Relaxed surfaces of Ta2Mo (I4/mmm)

Miller indices refer to the conventional cell with roughly a = 3.2 Å, c = 9.9 Å. A slab's termination, or an adsorbate's site, needn't be the most stable one. Unless it was free, the lattice is the bulk crystal's, which may come from another functional.

A (103) slab (4 Mo and 8 Ta atoms), relaxed in r2SCAN:
12
Lattice="3.2306 0 0 -1.6153 6.9041 0 0 0 21.9083" pbc="T T F"
Ta 0 4.583 7.535
Ta 0 0.135 7.645
Mo 1.615 2.449 7.582
Mo 1.615 0.11 9.79
Ta 0 2.372 9.763
Ta 1.615 4.753 9.842
Ta 0 0.086 12.067
Ta 1.615 2.467 12.145
Mo 0 4.729 12.118
Mo 0 2.391 14.327
Ta 1.615 4.704 14.263
Ta 1.615 0.256 14.373

A (103) slab with O added as an adsorbate (8 Mo, 1 O and 16 Ta atoms), relaxed in r2SCAN with the first 12 atoms held:
25
Lattice="6.4613 0 0 -1.6153 6.9041 0 0 0 21.9083" pbc="T T F"
Mo 1.615 2.449 6.332
Mo 4.846 2.449 6.332
Ta 0 4.583 6.285
Ta 3.231 4.583 6.285
Ta 0 0.135 6.395
Ta 3.231 0.135 6.395
Mo 1.615 0.11 8.54
Mo 4.846 0.11 8.54
Ta 0 2.372 8.513
Ta 3.231 2.372 8.513
Ta 1.615 4.753 8.592
Ta 4.846 4.753 8.592
Ta 0.002 0.087 10.829
Ta 3.231 0.083 10.828
Mo -0.002 4.733 10.842
Ta 1.614 2.482 10.896
Ta 4.849 2.47 10.913
Mo 3.234 4.728 10.856
Ta 1.624 0.29 13.108
Mo 0.002 2.438 13.106
Mo 3.223 2.364 13.091
Ta 1.615 4.729 13.054
Ta 4.846 4.747 13.062
Ta 4.842 0.3 13.169
O 3.224 5.326 14.164

A (103) slab with O added as an adsorbate (8 Mo, 1 O and 16 Ta atoms), relaxed in r2SCAN with the first 12 atoms held:
25
Lattice="6.4613 0 0 -1.6153 6.9041 0 0 0 21.9083" pbc="T T F"
Mo 1.615 2.449 6.332
Mo 4.846 2.449 6.332
Ta 0 4.583 6.285
Ta 3.231 4.583 6.285
Ta 0 0.135 6.395
Ta 3.231 0.135 6.395
Mo 1.615 0.11 8.54
Mo 4.846 0.11 8.54
Ta 0 2.372 8.513
Ta 3.231 2.372 8.513
Ta 1.615 4.753 8.592
Ta 4.846 4.753 8.592
Ta 0.004 0.092 10.819
Ta 3.232 0.07 10.797
Ta 1.62 2.479 10.903
Ta 4.844 2.474 10.9
Mo 0.004 4.741 10.866
Mo 3.234 4.73 10.868
Ta 1.6 4.712 13.045
Ta 4.885 4.667 13.045
Mo 3.247 2.44 13.059
Mo -0.011 2.515 13.103
Ta 4.848 0.243 13.169
Ta 1.619 0.255 13.177
O 0.003 0.59 14.306
